Relaxed surfaces of C9Ta6Mo6Ga2Mg4 (C2/m)

Miller indices refer to the conventional cell with roughly a = 5.4 Å, b = 9.3 Å, c = 14.5 Å, beta = 87.7°. A slab's termination, or an adsorbate's site, needn't be the most stable one. Unless it was free, the lattice is the bulk crystal's, which may come from another functional.

A (001) slab (9 C, 2 Ga, 4 Mg, 6 Mo and 6 Ta atoms), relaxed in r2SCAN:
27
Lattice="5.4029 0 0 -2.7014 4.661 0 0 0 27.0399" pbc="T T F"
Mg 3.746 1.556 7.473
Mg 1.045 3.105 7.473
Ga 1.046 0 7.618
Mo 4.679 0 9.831
Mo 1.932 1.527 9.833
Mo -0.769 3.134 9.833
C 2.857 0 10.895
C 0.142 1.561 10.895
C 2.843 3.1 10.895
Ta 1.048 0 12.176
Ta 3.749 1.554 12.169
Ta 1.048 3.107 12.169
C 4.651 0 13.52
C 1.95 1.554 13.52
C -0.752 3.107 13.52
Ta 2.851 0 14.864
Ta 0.15 1.554 14.871
Ta 2.851 3.107 14.871
C 1.042 0 16.145
C 3.757 1.561 16.145
C 1.056 3.1 16.145
Mo 4.623 0 17.209
Mo 1.967 1.527 17.207
Mo -0.734 3.134 17.207
Ga 2.853 0 19.421
Mg 0.153 1.556 19.567
Mg 2.854 3.105 19.567

A (001) slab with O added as an adsorbate (9 C, 2 Ga, 4 Mg, 6 Mo, 1 O and 6 Ta atoms), relaxed in r2SCAN with the first 21 atoms held:
28
Lattice="-2.7014 4.661 0 -2.7014 -4.661 0 0 0 27.0399" pbc="T T F"
Mg -1.656 -1.556 6.223
Mg -1.656 1.556 6.223
Ga -4.357 0 6.368
Mo -3.471 -1.527 8.583
Mo -0.724 0 8.581
Mo -3.471 1.527 8.583
C -2.56 -3.1 9.645
C -2.546 0 9.645
C -2.56 3.1 9.645
Ta -1.653 -1.554 10.919
Ta -4.355 0 10.926
Ta -1.653 1.554 10.919
C -3.453 -1.554 12.27
C -0.752 0 12.27
C -3.453 1.554 12.27
Ta -2.552 -3.107 13.621
Ta -2.552 0 13.614
Ta -2.552 3.107 13.621
C -1.645 -1.561 14.895
C -4.361 0 14.895
C -1.645 1.561 14.895
Mo -0.776 0 15.935
Mo -3.436 1.53 15.935
Mo -3.433 -1.52 16.01
Ga -2.416 0.221 18.155
Mg -2.53 -3.201 18.314
O -3.4 -1.465 18.272
Mg -2.636 3.071 18.316

A (001) slab (9 C, 2 Ga, 4 Mg, 6 Mo and 6 Ta atoms), relaxed in HSE06+D4 with the first 21 atoms held:
27
Lattice="-2.7014 4.661 0 -2.7014 -4.661 0 0 0 27.0399" pbc="T T F"
Mg -1.656 -1.556 6.223
Mg -1.656 1.556 6.223
Ga -4.357 0 6.368
Mo -3.471 -1.527 8.583
Mo -0.724 0 8.581
Mo -3.471 1.527 8.583
C -2.56 -3.1 9.645
C -2.546 0 9.645
C -2.56 3.1 9.645
Ta -1.653 -1.554 10.919
Ta -4.355 0 10.926
Ta -1.653 1.554 10.919
C -3.453 -1.554 12.27
C -0.752 0 12.27
C -3.453 1.554 12.27
Ta -2.552 -3.107 13.621
Ta -2.552 0 13.614
Ta -2.552 3.107 13.621
C -1.645 -1.561 14.895
C -4.361 0 14.895
C -1.645 1.561 14.895
Mo -3.436 -1.528 15.924
Mo -0.778 0 15.926
Mo -3.436 1.528 15.924
Ga -2.55 0 18.12
Mg -2.546 -3.103 18.26
Mg -2.546 3.103 18.26
